Relaxed structures from a DFT study of the hcp Ru(0001) / Zr-terminated P6/mmm Zr4Al3(10-10) junction

They can include metastable forms and reference structures, such as a clean host or a free molecule. Learned potentials proposed many of the starting structures, and made any amorphous part.

The stack (Al24Ru67Zr30), relaxed in r2SCAN under constraints:
121
Lattice="5.3952 0 0 0.6761 16.3613 0 0 0 34" pbc="T T F"
Ru 2.626 1.558 6.5
Ru 5.323 1.558 6.5
Ru 1.181 3.895 6.5
Ru 3.879 3.895 6.5
Ru 2.434 6.232 6.5
Ru 5.131 6.232 6.5
Ru 0.989 8.57 6.5
Ru 3.686 8.57 6.5
Ru 2.241 10.907 6.5
Ru 4.939 10.907 6.5
Ru 0.797 13.244 6.5
Ru 3.494 13.244 6.5
Ru 2.049 15.582 6.5
Ru 4.747 15.582 6.5
Ru 0.008 0.001 8.634
Ru 2.705 0.001 8.634
Ru 1.26 2.338 8.634
Ru 3.958 2.338 8.634
Ru 2.513 4.675 8.634
Ru 5.211 4.675 8.634
Ru 1.068 7.013 8.634
Ru 3.766 7.013 8.634
Ru 2.321 9.35 8.634
Ru 5.018 9.35 8.634
Ru 0.876 11.687 8.634
Ru 3.574 11.687 8.634
Ru 2.129 14.024 8.634
Ru 4.826 14.024 8.634
Ru 3.691 8.567 10.75
Ru 0.786 13.245 10.739
Ru 4.742 15.584 10.747
Ru 2.623 1.563 10.768
Ru 5.327 1.559 10.777
Ru 1.191 3.897 10.782
Ru 3.884 3.897 10.777
Ru 2.439 6.222 10.772
Ru 5.136 6.207 10.793
Ru 0.99 8.559 10.755
Ru 2.233 10.907 10.761
Ru 4.928 10.9 10.763
Ru 3.491 13.235 10.757
Ru 2.047 15.58 10.75
Ru 0.012 0.002 12.861
Ru 4.004 2.343 12.895
Ru 1.213 2.351 12.912
Ru 2.543 4.646 12.935
Ru 1.035 7.018 12.88
Ru 3.793 7.031 12.882
Ru 2.322 9.335 12.858
Ru 5.043 9.321 12.89
Ru 0.833 11.707 12.876
Ru 3.558 11.716 12.894
Ru 2.134 14.006 12.855
Ru 4.789 14.017 12.851
Ru 3.378 16.33 12.878
Ru 5.256 4.67 13.001
Ru 2.631 1.503 14.884
Ru 2.474 6.232 14.912
Ru 2.138 10.905 14.919
Ru 0.73 13.285 14.933
Ru 1.017 8.575 15.05
Ru 3.657 8.677 14.987
Ru 4.934 10.855 15.008
Ru 2.017 15.543 14.986
Ru 4.725 15.55 14.984
Ru 3.914 3.87 15.111
Ru 1.251 3.836 15.167
Zr 3.425 13.262 15.632
Zr 5.333 1.402 15.703
Zr 5.197 6.298 15.727
Al 0.73 11.917 16.931
Al 3.348 16.199 17
Al 2.674 2.507 17.101
Al 2.67 5.098 17.091
Al 2.702 7.722 17.053
Al 3.201 10.543 17.069
Zr 0.646 14.776 17.513
Zr 5.615 9.162 17.625
Zr 5.382 3.805 17.813
Al 3.272 14.641 19.218
Al 2.959 9.185 19.349
Zr 1.252 1.065 19.379
Zr 4.069 1.056 19.38
Al 2.713 3.775 19.417
Zr 1.399 6.488 19.422
Zr 4.218 6.457 19.386
Zr 4.558 11.932 19.397
Zr 1.772 11.936 19.493
Zr 5.434 3.759 20.933
Zr 5.674 9.205 20.905
Zr 5.947 14.679 20.853
Al 2.696 2.385 21.724
Al 2.807 5.122 21.732
Al 2.922 7.842 21.715
Al 3.064 10.561 21.727
Al 3.19 13.324 21.703
Al 3.29 16.021 21.669
Zr 5.349 1.025 22.499
Zr 5.575 6.479 22.499
Zr 5.8 11.933 22.499
Al 2.652 1.025 24.068
Zr 4.169 3.74 24.068
Zr 1.36 3.764 24.068
Al 2.877 6.479 24.068
Zr 1.585 9.218 24.068
Zr 4.394 9.194 24.068
Al 3.103 11.933 24.068
Zr 4.62 14.648 24.068
Zr 1.811 14.672 24.068
Zr 5.349 1.025 25.638
Zr 5.575 6.479 25.638
Zr 5.8 11.933 25.638
Al 2.708 2.389 26.423
Al 2.821 5.116 26.423
Al 2.934 7.842 26.423
Al 3.046 10.569 26.423
Al 3.159 13.296 26.423
Al 3.272 16.023 26.423
Zr 5.462 3.752 27.208
Zr 5.688 9.206 27.208
Zr 5.913 14.66 27.208

The stack (Al24Ru67Zr30), relaxed in r2SCAN under constraints:
121
Lattice="5.3952 0 0 0.6761 16.3613 0 0 0 34" pbc="T T F"
Ru 2.626 1.558 6.5
Ru 5.323 1.558 6.5
Ru 1.181 3.895 6.5
Ru 3.879 3.895 6.5
Ru 2.434 6.232 6.5
Ru 5.131 6.232 6.5
Ru 0.989 8.57 6.5
Ru 3.686 8.57 6.5
Ru 2.241 10.907 6.5
Ru 4.939 10.907 6.5
Ru 0.797 13.244 6.5
Ru 3.494 13.244 6.5
Ru 2.049 15.582 6.5
Ru 4.747 15.582 6.5
Ru 0.008 0.001 8.634
Ru 2.705 0.001 8.634
Ru 1.26 2.338 8.634
Ru 3.958 2.338 8.634
Ru 2.513 4.675 8.634
Ru 5.211 4.675 8.634
Ru 1.068 7.013 8.634
Ru 3.766 7.013 8.634
Ru 2.321 9.35 8.634
Ru 5.018 9.35 8.634
Ru 0.876 11.687 8.634
Ru 3.574 11.687 8.634
Ru 2.129 14.024 8.634
Ru 4.826 14.024 8.634
Ru 0.99 8.557 10.73
Ru 3.697 8.561 10.724
Ru 2.232 10.913 10.739
Ru 4.936 10.91 10.741
Ru 5.321 1.548 10.811
Ru 2.622 1.56 10.786
Ru 1.181 3.892 10.776
Ru 3.88 3.892 10.775
Ru 2.439 6.216 10.751
Ru 5.132 6.202 10.77
Ru 0.785 13.26 10.765
Ru 3.489 13.258 10.755
Ru 2.048 15.594 10.783
Ru 4.74 15.592 10.788
Ru 1.03 7.012 12.841
Ru 3.8 7.031 12.848
Ru 2.325 9.321 12.801
Ru 5.051 9.343 12.821
Ru 3.564 11.663 12.838
Ru 1.206 2.375 12.927
Ru 3.982 2.362 12.921
Ru 2.524 4.666 12.932
Ru 0.866 11.713 12.85
Ru 2.067 14.027 12.883
Ru 4.849 14.025 12.904
Ru 3.38 16.332 12.939
Ru 0 0.003 13.007
Ru 5.237 4.684 12.97
Ru 2.6 1.547 14.926
Ru 2.448 6.311 14.872
Ru 3.698 8.653 14.885
Ru 2.181 10.834 14.897
Ru 3.438 13.158 14.872
Ru 1.012 8.607 14.973
Ru 4.887 10.882 14.969
Ru 3.882 3.995 15.119
Ru 2.008 15.463 15.106
Ru 1.212 3.94 15.16
Ru 4.686 15.53 15.153
Zr 5.295 1.555 15.701
Zr 5.169 6.451 15.777
Zr 0.692 13.033 15.785
Al 2.641 8.075 16.992
Al 3.248 11.392 16.987
Al 2.579 0.265 17.084
Al 2.622 2.826 17.091
Al 2.613 5.408 17.107
Al 3.258 14.049 17.115
Zr 5.62 9.713 17.43
Zr 5.327 4.13 17.823
Zr 5.943 15.328 17.836
Al 2.936 9.729 19.229
Zr 4.159 6.924 19.33
Zr 1.714 12.529 19.332
Al 2.662 4.223 19.431
Zr 1.345 6.949 19.384
Zr 4.526 12.504 19.39
Al 3.213 15.235 19.431
Zr 4.01 1.539 19.464
Zr 1.188 1.554 19.465
Zr 5.633 9.729 20.826
Zr 5.379 4.262 20.948
Zr 5.89 15.196 20.951
Al 2.752 5.642 21.726
Al 2.873 8.37 21.664
Al 2.996 11.081 21.664
Al 3.119 13.81 21.727
Al 2.556 0.184 21.759
Al 2.64 2.908 21.758
Zr 5.294 1.544 22.509
Zr 5.52 6.997 22.509
Zr 5.745 12.451 22.509
Al 2.597 1.544 24.079
Zr 1.305 4.283 24.079
Zr 4.114 4.258 24.079
Al 2.822 6.997 24.079
Zr 1.53 9.736 24.079
Zr 4.339 9.712 24.079
Al 3.048 12.451 24.079
Zr 1.756 15.19 24.079
Zr 4.565 15.166 24.079
Zr 5.294 1.544 25.649
Zr 5.52 6.997 25.649
Zr 5.745 12.451 25.649
Al 2.541 0.18 26.434
Al 2.653 2.907 26.434
Al 2.766 5.634 26.434
Al 2.879 8.361 26.434
Al 2.991 11.088 26.434
Al 3.104 13.815 26.434
Zr 5.407 4.27 27.219
Zr 5.633 9.724 27.219
Zr 5.858 15.178 27.219

The stack (Al24Ru66Zr30), relaxed in r2SCAN under constraints:
120
Lattice="5.3952 0 0 0.6761 16.3613 0 0 0 34" pbc="T T F"
Ru 2.626 1.558 6.5
Ru 5.323 1.558 6.5
Ru 1.181 3.895 6.5
Ru 3.879 3.895 6.5
Ru 2.434 6.232 6.5
Ru 5.131 6.232 6.5
Ru 0.989 8.57 6.5
Ru 3.686 8.57 6.5
Ru 2.241 10.907 6.5
Ru 4.939 10.907 6.5
Ru 0.797 13.244 6.5
Ru 3.494 13.244 6.5
Ru 2.049 15.582 6.5
Ru 4.747 15.582 6.5
Ru 0.008 0.001 8.634
Ru 2.705 0.001 8.634
Ru 1.26 2.338 8.634
Ru 3.958 2.338 8.634
Ru 2.513 4.675 8.634
Ru 5.211 4.675 8.634
Ru 1.068 7.013 8.634
Ru 3.766 7.013 8.634
Ru 2.321 9.35 8.634
Ru 5.018 9.35 8.634
Ru 0.876 11.687 8.634
Ru 3.574 11.687 8.634
Ru 2.129 14.024 8.634
Ru 4.826 14.024 8.634
Ru 1.202 3.888 10.746
Ru 3.888 3.896 10.742
Ru 2.433 6.226 10.742
Ru 0.975 8.583 10.74
Ru 5.332 1.539 10.791
Ru 2.634 1.553 10.77
Ru 5.12 6.229 10.753
Ru 3.679 8.581 10.767
Ru 2.238 10.897 10.757
Ru 4.929 10.897 10.76
Ru 0.792 13.246 10.769
Ru 3.487 13.25 10.765
Ru 2.057 15.585 10.774
Ru 4.75 15.584 10.773
Ru 1.02 7.049 12.814
Ru 1.231 2.366 12.879
Ru 4.008 2.374 12.873
Ru 2.55 4.676 12.886
Ru 5.274 4.661 12.86
Ru 3.743 7.049 12.851
Ru 2.29 9.292 12.896
Ru 5.017 9.29 12.905
Ru 3.55 11.643 12.874
Ru 0.851 11.692 12.856
Ru 2.076 14.034 12.895
Ru 4.86 14.027 12.889
Ru 3.407 16.338 12.922
Ru 0.045 0.003 12.979
Ru 2.68 1.6 14.881
Ru 2.341 6.32 14.929
Ru 2.16 10.838 14.938
Ru 3.472 13.17 14.866
Ru 3.939 4.008 15.018
Al 5.127 6.201 14.997
Ru 4.882 10.861 14.965
Ru 1.293 3.913 15.075
Ru 2.103 15.541 15.119
Ru 4.767 15.563 15.096
Ru 0.903 8.483 15.237
Zr 5.396 1.637 15.693
Zr 0.773 13.091 15.658
Zr 3.569 8.603 15.784
Al 3.465 11.551 16.943
Al 2.805 0.426 17.039
Al 2.875 3.03 17.026
Al 3.263 5.737 17.024
Al 3.481 14.207 17.051
Zr 0.76 10.104 17.444
Zr 0.362 4.489 17.581
Zr 0.789 15.496 17.753
Zr 1.831 7.279 19.075
Al 3.369 9.977 19.101
Zr 4.607 7.26 19.229
Zr 1.498 1.806 19.347
Zr 4.331 1.784 19.329
Al 3.029 4.498 19.284
Zr 2.036 12.761 19.3
Zr 4.857 12.751 19.309
Al 3.502 15.466 19.347
Zr 0.64 9.989 20.721
Zr 0.356 4.545 20.784
Zr 0.815 15.447 20.847
Al 3.251 8.626 21.534
Al 2.898 0.452 21.639
Al 3.004 3.185 21.618
Al 3.114 5.922 21.563
Al 3.379 11.331 21.562
Al 3.465 14.071 21.628
Zr 0.264 1.809 22.381
Zr 0.489 7.263 22.381
Zr 0.715 12.716 22.381
Al 2.962 1.809 23.951
Zr 1.67 4.548 23.951
Zr 4.479 4.524 23.951
Al 3.187 7.263 23.951
Zr 1.895 10.002 23.951
Zr 4.704 9.978 23.951
Al 3.412 12.716 23.951
Zr 4.929 15.431 23.951
Zr 2.12 15.455 23.951
Zr 0.264 1.809 25.52
Zr 0.489 7.263 25.52
Zr 0.715 12.716 25.52
Al 2.905 0.445 26.306
Al 3.018 3.172 26.306
Al 3.131 5.899 26.306
Al 3.243 8.626 26.306
Al 3.356 11.353 26.306
Al 3.469 14.08 26.306
Zr 0.377 4.536 27.091
Zr 0.602 9.99 27.091
Zr 0.827 15.443 27.091

The stack (Al24Ru68Zr30), relaxed in r2SCAN under constraints:
122
Lattice="5.3952 0 0 0.6761 16.3613 0 0 0 34" pbc="T T F"
Ru 2.626 1.558 6.5
Ru 5.323 1.558 6.5
Ru 1.181 3.895 6.5
Ru 3.879 3.895 6.5
Ru 2.434 6.232 6.5
Ru 5.131 6.232 6.5
Ru 0.989 8.57 6.5
Ru 3.686 8.57 6.5
Ru 2.241 10.907 6.5
Ru 4.939 10.907 6.5
Ru 0.797 13.244 6.5
Ru 3.494 13.244 6.5
Ru 2.049 15.582 6.5
Ru 4.747 15.582 6.5
Ru 0.008 0.001 8.634
Ru 2.705 0.001 8.634
Ru 1.26 2.338 8.634
Ru 3.958 2.338 8.634
Ru 2.513 4.675 8.634
Ru 5.211 4.675 8.634
Ru 1.068 7.013 8.634
Ru 3.766 7.013 8.634
Ru 2.321 9.35 8.634
Ru 5.018 9.35 8.634
Ru 0.876 11.687 8.634
Ru 3.574 11.687 8.634
Ru 2.129 14.024 8.634
Ru 4.826 14.024 8.634
Ru 2.226 10.891 10.736
Ru 4.954 10.888 10.732
Ru 0.803 13.219 10.721
Ru 3.495 13.247 10.737
Ru 2.046 15.616 10.744
Ru 4.752 15.61 10.742
Ru 2.625 1.573 10.784
Ru 5.324 1.577 10.781
Ru 1.174 3.901 10.805
Ru 3.871 3.907 10.786
Ru 2.428 6.238 10.789
Ru 5.121 6.234 10.794
Ru 0.981 8.541 10.797
Ru 3.681 8.557 10.77
Ru 3.584 11.623 12.79
Ru 4.874 14.04 12.777
Ru 2.08 14.07 12.787
Ru 0.041 0.014 12.902
Ru 3.953 2.323 12.922
Ru 2.449 4.707 12.93
Ru 5.228 4.694 12.943
Ru 2.27 9.363 12.885
Ru 5.032 9.367 12.887
Ru 0.886 11.669 12.88
Ru 3.4 16.34 12.886
Ru 1.253 2.357 12.959
Ru 1.048 7.019 13.008
Ru 3.752 7.009 12.963
Ru 3.481 13.261 14.656
Ru 3.811 3.873 14.938
Ru 3.645 8.641 14.929
Ru 2.611 1.455 15.038
Ru 2.239 11.012 15.049
Ru 4.897 11.036 15.021
Ru 0.817 13.22 14.983
Ru 4.81 15.483 14.965
Ru 5.258 1.521 15.099
Ru 2.388 6.235 15.145
Ru 2.09 15.572 15.068
Ru 5.051 6.288 15.196
Zr 0.947 8.723 15.727
Zr 1.081 3.804 15.753
Zr 3.556 13.26 16.993
Al 0.852 14.566 17.047
Al 3.632 2.413 17.1
Al 3.641 5.017 17.134
Al 3.636 7.606 17.141
Al 3.629 10.251 17.085
Al 3.913 16.105 17.14
Zr 0.908 11.637 17.64
Zr 0.739 0.971 17.707
Zr 0.934 6.307 17.866
Al 3.761 11.76 19.429
Al 3.4 0.966 19.457
Zr 4.931 3.636 19.509
Zr 2.114 3.669 19.472
Al 3.608 6.336 19.486
Zr 2.25 9.031 19.489
Zr 5.075 9.006 19.482
Zr 5.215 14.538 19.606
Zr 2.443 14.591 19.577
Zr 0.668 0.931 21.019
Zr 0.894 6.348 21.021
Zr 1.069 11.783 21.008
Al 3.414 2.282 21.82
Al 3.525 4.991 21.83
Al 3.633 7.715 21.826
Al 3.722 10.433 21.797
Al 3.828 13.147 21.833
Al 3.955 15.927 21.849
Zr 0.758 3.63 22.612
Zr 0.983 9.083 22.612
Zr 1.209 14.537 22.612
Zr 1.938 0.915 24.181
Zr 4.747 0.891 24.181
Al 3.456 3.63 24.181
Zr 4.973 6.344 24.181
Zr 2.164 6.369 24.181
Al 3.681 9.083 24.181
Zr 2.389 11.822 24.181
Zr 5.198 11.798 24.181
Al 3.906 14.537 24.181
Zr 0.758 3.63 25.751
Zr 0.983 9.083 25.751
Zr 1.209 14.537 25.751
Al 3.399 2.266 26.536
Al 3.512 4.993 26.536
Al 3.625 7.72 26.536
Al 3.737 10.447 26.536
Al 3.85 13.174 26.536
Al 3.963 15.901 26.536
Zr 0.645 0.903 27.321
Zr 0.871 6.356 27.321
Zr 1.096 11.81 27.321

The stack (Al24Ru67Zr30, net moment 3.4 μB), relaxed in r2SCAN under constraints:
121
Lattice="5.3952 0 0 0.6761 16.3613 0 0 0 34" pbc="T T F"
Ru 2.626 1.558 6.5
Ru 5.323 1.558 6.5
Ru 1.181 3.895 6.5
Ru 3.879 3.895 6.5
Ru 2.434 6.232 6.5
Ru 5.131 6.232 6.5
Ru 0.989 8.57 6.5
Ru 3.686 8.57 6.5
Ru 2.241 10.907 6.5
Ru 4.939 10.907 6.5
Ru 0.797 13.244 6.5
Ru 3.494 13.244 6.5
Ru 2.049 15.582 6.5
Ru 4.747 15.582 6.5
Ru 0.008 0.001 8.634
Ru 2.705 0.001 8.634
Ru 1.26 2.338 8.634
Ru 3.958 2.338 8.634
Ru 2.513 4.675 8.634
Ru 5.211 4.675 8.634
Ru 1.068 7.013 8.634
Ru 3.766 7.013 8.634
Ru 2.321 9.35 8.634
Ru 5.018 9.35 8.634
Ru 0.876 11.687 8.634
Ru 3.574 11.687 8.634
Ru 2.129 14.024 8.634
Ru 4.826 14.024 8.634
Ru 3.691 8.567 10.749
Ru 0.786 13.245 10.738
Ru 4.742 15.584 10.747
Ru 2.623 1.563 10.768
Ru 5.327 1.559 10.777
Ru 1.191 3.897 10.782
Ru 3.885 3.897 10.777
Ru 2.439 6.222 10.771
Ru 5.136 6.207 10.793
Ru 0.99 8.559 10.755
Ru 2.233 10.907 10.761
Ru 4.928 10.9 10.763
Ru 3.491 13.235 10.756
Ru 2.047 15.58 10.75
Ru 0.013 0.002 12.861
Ru 4.004 2.343 12.895
Ru 1.213 2.351 12.912
Ru 2.543 4.646 12.934
Ru 1.035 7.018 12.879
Ru 3.793 7.031 12.882
Ru 2.322 9.335 12.858
Ru 5.042 9.322 12.89
Ru 0.833 11.707 12.876
Ru 3.558 11.716 12.893
Ru 2.134 14.006 12.855
Ru 4.79 14.017 12.851
Ru 3.378 16.33 12.878
Ru 5.256 4.67 13.001
Ru 2.631 1.504 14.883
Ru 2.474 6.232 14.911
Ru 2.137 10.904 14.919
Ru 0.73 13.286 14.932
Ru 1.015 8.575 15.048
Ru 3.656 8.676 14.987
Ru 4.933 10.855 15.008
Ru 2.016 15.543 14.985
Ru 4.726 15.551 14.984
Ru 3.915 3.87 15.111
Ru 1.251 3.836 15.166
Zr 3.425 13.263 15.629
Zr 5.333 1.402 15.704
Zr 5.197 6.298 15.729
Al 0.729 11.917 16.928
Al 3.347 16.199 16.998
Al 2.673 2.507 17.1
Al 2.668 5.099 17.09
Al 2.699 7.722 17.051
Al 3.2 10.544 17.068
Zr 0.646 14.776 17.513
Zr 5.614 9.162 17.626
Zr 5.38 3.805 17.813
Al 3.272 14.641 19.215
Al 2.958 9.185 19.347
Zr 1.251 1.064 19.375
Zr 4.068 1.057 19.376
Al 2.712 3.775 19.415
Zr 1.396 6.487 19.418
Zr 4.215 6.458 19.381
Zr 4.557 11.934 19.394
Zr 1.771 11.935 19.488
Zr 5.433 3.759 20.93
Zr 5.672 9.206 20.901
Zr 5.947 14.68 20.85
Al 2.696 2.384 21.722
Al 2.806 5.123 21.73
Al 2.921 7.842 21.713
Al 3.064 10.562 21.725
Al 3.189 13.323 21.701
Al 3.29 16.022 21.668
Zr 5.349 1.025 22.499
Zr 5.575 6.479 22.499
Zr 5.8 11.933 22.499
Al 2.652 1.025 24.068
Zr 4.169 3.74 24.068
Zr 1.36 3.764 24.068
Al 2.877 6.479 24.068
Zr 1.585 9.218 24.068
Zr 4.394 9.194 24.068
Al 3.103 11.933 24.068
Zr 4.62 14.648 24.068
Zr 1.811 14.672 24.068
Zr 5.349 1.025 25.638
Zr 5.575 6.479 25.638
Zr 5.8 11.933 25.638
Al 2.708 2.389 26.423
Al 2.821 5.116 26.423
Al 2.934 7.842 26.423
Al 3.046 10.569 26.423
Al 3.159 13.296 26.423
Al 3.272 16.023 26.423
Zr 5.462 3.752 27.208
Zr 5.688 9.206 27.208
Zr 5.913 14.66 27.208

One of the parted halves (Ru70), relaxed in r2SCAN with the first 28 atoms held:
70
Lattice="5.3952 0 0 0.6761 16.3613 0 0 0 34" pbc="T T F"
Ru 2.626 1.558 6.5
Ru 5.323 1.558 6.5
Ru 1.181 3.895 6.5
Ru 3.879 3.895 6.5
Ru 2.434 6.232 6.5
Ru 5.131 6.232 6.5
Ru 0.989 8.57 6.5
Ru 3.686 8.57 6.5
Ru 2.241 10.907 6.5
Ru 4.939 10.907 6.5
Ru 0.797 13.244 6.5
Ru 3.494 13.244 6.5
Ru 2.049 15.582 6.5
Ru 4.747 15.582 6.5
Ru 0.008 0.001 8.634
Ru 2.705 0.001 8.634
Ru 1.26 2.338 8.634
Ru 3.958 2.338 8.634
Ru 2.513 4.675 8.634
Ru 5.211 4.675 8.634
Ru 1.068 7.013 8.634
Ru 3.766 7.013 8.634
Ru 2.321 9.35 8.634
Ru 5.018 9.35 8.634
Ru 0.876 11.687 8.634
Ru 3.574 11.687 8.634
Ru 2.129 14.024 8.634
Ru 4.826 14.024 8.634
Ru 2.626 1.555 10.766
Ru 5.323 1.555 10.767
Ru 1.181 3.892 10.766
Ru 3.878 3.892 10.767
Ru 2.433 6.23 10.766
Ru 5.131 6.23 10.767
Ru 0.989 8.567 10.766
Ru 3.686 8.567 10.767
Ru 2.242 10.904 10.767
Ru 4.939 10.904 10.766
Ru 0.797 13.242 10.767
Ru 3.494 13.242 10.767
Ru 2.049 15.579 10.767
Ru 4.747 15.579 10.766
Ru 0.005 0 12.915
Ru 2.703 0 12.916
Ru 1.258 2.337 12.915
Ru 3.955 2.338 12.915
Ru 2.51 4.675 12.915
Ru 5.208 4.675 12.915
Ru 1.066 7.012 12.915
Ru 3.763 7.012 12.915
Ru 2.318 9.35 12.915
Ru 5.016 9.349 12.916
Ru 0.874 11.686 12.915
Ru 3.571 11.687 12.916
Ru 2.126 14.024 12.916
Ru 4.824 14.024 12.915
Ru 2.616 1.557 14.97
Ru 5.312 1.558 14.97
Ru 1.169 3.894 14.97
Ru 3.869 3.894 14.97
Ru 2.423 6.23 14.97
Ru 5.119 6.233 14.97
Ru 0.976 8.57 14.97
Ru 3.677 8.569 14.97
Ru 2.231 10.907 14.971
Ru 4.928 10.906 14.969
Ru 0.789 13.242 14.97
Ru 3.481 13.246 14.97
Ru 2.038 15.581 14.97
Ru 4.736 15.581 14.971

One of the parted halves (Al24Zr30), relaxed in r2SCAN with the first 24 atoms held:
54
Lattice="5.3952 0 0 0.6761 16.3613 0 0 0 34" pbc="T T F"
Zr 5.349 1.025 22.499
Zr 5.575 6.479 22.499
Zr 5.8 11.933 22.499
Al 2.652 1.025 24.068
Zr 4.169 3.74 24.068
Zr 1.36 3.764 24.068
Al 2.877 6.479 24.068
Zr 1.585 9.218 24.068
Zr 4.394 9.194 24.068
Al 3.103 11.933 24.068
Zr 4.62 14.648 24.068
Zr 1.811 14.672 24.068
Zr 5.349 1.025 25.638
Zr 5.575 6.479 25.638
Zr 5.8 11.933 25.638
Al 2.708 2.389 26.423
Al 2.821 5.116 26.423
Al 2.934 7.842 26.423
Al 3.046 10.569 26.423
Al 3.159 13.296 26.423
Al 3.272 16.023 26.423
Zr 5.462 3.752 27.208
Zr 5.688 9.206 27.208
Zr 5.913 14.66 27.208
Zr 5.35 1.026 16.419
Zr 5.575 6.478 16.419
Zr 5.801 11.934 16.418
Al 2.695 2.371 16.951
Al 2.835 5.134 16.952
Al 2.921 7.824 16.951
Al 3.06 10.588 16.951
Al 3.145 13.278 16.951
Al 3.285 16.042 16.952
Zr 5.462 3.752 17.803
Zr 5.688 9.205 17.801
Zr 5.913 14.66 17.802
Zr 1.24 1.045 19.342
Zr 4.065 1.006 19.342
Al 2.765 3.752 19.335
Zr 1.465 6.499 19.341
Zr 4.29 6.459 19.342
Al 2.99 9.206 19.335
Zr 4.515 11.913 19.341
Zr 1.69 11.953 19.342
Al 3.215 14.66 19.335
Zr 5.462 3.752 20.935
Zr 5.688 9.206 20.934
Zr 5.913 14.66 20.935
Al 2.711 2.391 21.706
Al 2.819 5.113 21.706
Al 2.936 7.845 21.706
Al 3.044 10.567 21.706
Al 3.161 13.299 21.706
Al 3.27 16.021 21.706

One of the parted halves (Al24Zr30, net moment 4.6 μB), relaxed in r2SCAN with the first 24 atoms held:
54
Lattice="5.3952 0 0 0.6761 16.3613 0 0 0 34" pbc="T T F"
Zr 5.349 1.025 22.499
Zr 5.575 6.479 22.499
Zr 5.8 11.933 22.499
Al 2.652 1.025 24.068
Zr 4.169 3.74 24.068
Zr 1.36 3.764 24.068
Al 2.877 6.479 24.068
Zr 1.585 9.218 24.068
Zr 4.394 9.194 24.068
Al 3.103 11.933 24.068
Zr 4.62 14.648 24.068
Zr 1.811 14.672 24.068
Zr 5.349 1.025 25.638
Zr 5.575 6.479 25.638
Zr 5.8 11.933 25.638
Al 2.708 2.389 26.423
Al 2.821 5.116 26.423
Al 2.934 7.842 26.423
Al 3.046 10.569 26.423
Al 3.159 13.296 26.423
Al 3.272 16.023 26.423
Zr 5.462 3.752 27.208
Zr 5.688 9.206 27.208
Zr 5.913 14.66 27.208
Zr 5.349 1.022 16.41
Zr 5.573 6.48 16.411
Zr 5.8 11.932 16.409
Al 2.694 2.369 16.949
Al 2.832 5.134 16.95
Al 2.919 7.823 16.949
Al 3.059 10.587 16.948
Al 3.146 13.277 16.95
Al 3.284 16.041 16.949
Zr 5.462 3.752 17.79
Zr 5.687 9.206 17.793
Zr 5.912 14.658 17.792
Zr 1.24 1.042 19.332
Zr 4.062 1.007 19.332
Al 2.765 3.752 19.334
Zr 1.466 6.497 19.333
Zr 4.288 6.461 19.333
Al 2.99 9.206 19.335
Zr 1.691 11.949 19.332
Zr 4.513 11.916 19.332
Al 3.215 14.659 19.334
Zr 5.462 3.752 20.924
Zr 5.687 9.206 20.926
Zr 5.913 14.659 20.926
Al 2.709 2.39 21.703
Al 2.82 5.114 21.704
Al 2.935 7.845 21.703
Al 3.045 10.568 21.704
Al 3.16 13.297 21.703
Al 3.269 16.021 21.703
